Relaxed point defects in MgMoO4 (P-1)

Each is one defect in a periodic cell, named by the atoms that it adds and removes. Nearby atoms may have rearranged, and its site needn't be the most stable one. Unless it was free, the lattice is the bulk crystal's, which may come from another functional.

One interstitial He atom (HeMg10Mo10O40), relaxed in r2SCAN with the lattice free:
61
Lattice="6.1393 3.0039 5.9477 1.0816 6.9167 -5.9358 -1.5362 21.8823 -5.969" pbc="T T T"
Mg 0.372 25.533 -9.752
O -0.543 24.185 -8.36
O 0.458 21.421 -8.064
O 1.33 26.371 -8.055
Mo 0.382 23.054 -7.297
O 1.029 18.637 -7.163
O 2.011 23.623 -7.173
O 2.858 28.578 -7.17
O 3.575 25.803 -6.256
O 0.822 10.834 -6.217
O 1.749 15.815 -6.24
O 2.664 20.799 -6.235
O -0.266 22.946 -5.679
O -0.555 15.15 -4.769
O 0.36 20.125 -4.759
Mo 2.901 25.68 -4.651
Mo 0.148 10.75 -4.609
Mo 1.075 15.726 -4.631
Mo 1.987 20.705 -4.628
O 0.061 12.392 -3.874
O 0.986 17.366 -3.886
O 1.902 22.339 -3.873
Mg 2.837 8.635 -3.778
Mg 3.738 13.582 -3.787
Mg 4.668 18.579 -3.801
Mg 5.6 23.562 -3.814
O 3.804 24.526 -3.61
O 1.058 9.626 -3.529
O 1.98 14.606 -3.547
O 2.9 19.59 -3.545
O 1.866 7.248 -2.419
O 2.759 12.215 -2.435
O 3.716 17.207 -2.432
O 4.639 22.193 -2.424
Mg 0.094 8.247 -2.168
Mg 1.016 13.237 -2.17
Mg 1.954 18.222 -2.187
Mg 2.848 23.151 -2.18
O 3.807 9.474 -2.078
O 4.699 14.44 -2.082
O 5.627 19.422 -2.089
He 4.363 25.278 -1.496
Mo 2.766 6.122 -1.334
Mo 3.661 11.112 -1.331
Mo 4.617 16.082 -1.347
Mo 5.541 21.062 -1.344
O 5.26 11.747 -1.173
O 6.249 16.652 -1.224
O 6 8.768 -0.241
O 2.097 6.022 0.277
O 2.982 11.012 0.274
O 3.949 15.989 0.263
O 4.868 20.97 0.264
O 2.804 3.232 1.196
O 3.704 8.187 1.232
O 4.658 13.179 1.214
Mo 5.337 8.748 1.365
O 4.362 5.422 2.105
O 5.272 10.412 2.064
O 6.263 7.645 2.45
Mg 5.321 6.28 3.801
